Relaxed surfaces of Ti2O (P-3m1)

Miller indices refer to the conventional cell with roughly a = 3.0 Å, c = 4.8 Å. A slab's termination, or an adsorbate's site, needn't be the most stable one. Unless it was free, the lattice is the bulk crystal's, which may come from another functional.

A (0001) slab (4 O and 8 Ti atoms), relaxed in r2SCAN:
12
Lattice="2.9517 0 0 0 5.1124 0 0 0 24.3258" pbc="T T F"
O 0 0.1 7.64
Ti 1.476 4.332 8.51
Ti 0 1.68 8.703
Ti 0 3.41 10.826
Ti 1.476 0.828 10.866
O 1.476 2.559 12.157
O 0 5.109 12.168
Ti 0 1.728 13.46
Ti 1.476 4.259 13.499
Ti 1.476 0.876 15.623
Ti 0 3.337 15.816
O 1.476 2.456 16.686

A (0001) slab with CO added as an adsorbate (1 C, 17 O and 32 Ti atoms), relaxed in r2SCAN with the first 28 atoms held:
50
Lattice="5.9033 5.1124 0 -5.9033 5.1124 0 0 0 24.3258" pbc="T T F"
O 0 0.1 6.39
O -2.952 5.212 6.39
O 0 5.212 6.39
O 2.952 5.212 6.39
Ti -4.428 4.332 7.26
Ti -1.476 4.332 7.26
Ti 1.476 4.332 7.26
Ti 4.428 4.332 7.26
Ti 0 1.68 7.453
Ti -2.952 6.793 7.453
Ti 0 6.793 7.453
Ti 2.952 6.793 7.453
Ti -2.952 3.41 9.576
Ti 0 3.41 9.576
Ti 2.952 3.41 9.576
Ti -4.428 5.941 9.616
Ti -1.476 5.941 9.616
Ti 1.476 5.941 9.616
Ti 4.428 5.941 9.616
Ti 0 8.522 9.576
O -1.476 2.559 10.907
O 1.476 2.559 10.907
O -2.952 5.109 10.918
O 0 5.109 10.918
O 2.952 5.109 10.918
O -1.476 7.672 10.907
O 1.476 7.672 10.907
O 0 10.222 10.918
Ti -0.001 1.736 12.213
Ti -1.458 4.248 12.23
Ti 1.467 4.247 12.245
Ti -2.952 6.83 12.209
Ti 2.952 6.827 12.205
Ti 0.002 6.856 12.178
Ti -4.436 4.263 12.262
Ti 4.429 4.252 12.257
Ti -1.413 5.972 14.302
Ti 1.424 5.994 14.315
Ti -2.963 3.316 14.495
Ti 2.99 3.315 14.532
Ti 4.503 5.983 14.515
Ti 0.014 3.33 14.595
Ti -4.464 5.996 14.569
Ti -0.003 8.485 14.831
O -1.51 2.576 15.447
O -1.552 7.397 15.449
O 1.521 7.484 15.444
O 1.525 2.635 15.488
C -5.766 5.224 15.728
O 4.886 4.719 16.111

A (0001) slab with CO added as an adsorbate (1 C, 17 O and 32 Ti atoms), relaxed in r2SCAN with the first 28 atoms held:
50
Lattice="5.9033 5.1124 0 -5.9033 5.1124 0 0 0 24.3258" pbc="T T F"
O 0 0.1 6.39
O -2.952 5.212 6.39
O 0 5.212 6.39
O 2.952 5.212 6.39
Ti -4.428 4.332 7.26
Ti -1.476 4.332 7.26
Ti 1.476 4.332 7.26
Ti 4.428 4.332 7.26
Ti 0 1.68 7.453
Ti -2.952 6.793 7.453
Ti 0 6.793 7.453
Ti 2.952 6.793 7.453
Ti -2.952 3.41 9.576
Ti 0 3.41 9.576
Ti 2.952 3.41 9.576
Ti -4.428 5.941 9.616
Ti -1.476 5.941 9.616
Ti 1.476 5.941 9.616
Ti 4.428 5.941 9.616
Ti 0 8.522 9.576
O -1.476 2.559 10.907
O 1.476 2.559 10.907
O -2.952 5.109 10.918
O 0 5.109 10.918
O 2.952 5.109 10.918
O -1.476 7.672 10.907
O 1.476 7.672 10.907
O 0 10.222 10.918
Ti -0.017 1.727 12.176
Ti -4.445 4.249 12.249
Ti 1.489 4.228 12.209
Ti -2.932 6.835 12.197
Ti 2.959 6.838 12.197
Ti -1.491 4.268 12.274
Ti 4.451 4.251 12.276
Ti -0.011 6.842 12.256
Ti 1.504 5.884 14.274
Ti -4.427 6.149 14.322
Ti 4.44 6.002 14.358
Ti -0.02 3.362 14.504
Ti 3.012 3.355 14.548
Ti -1.594 5.966 14.488
Ti -2.986 3.28 14.708
Ti 0.12 8.39 14.848
O 1.478 2.625 15.417
O -1.431 2.415 15.469
C -4.432 4.573 15.501
O 1.523 7.14 15.543
O -1.476 7.585 15.538
O -3.174 5.125 15.659
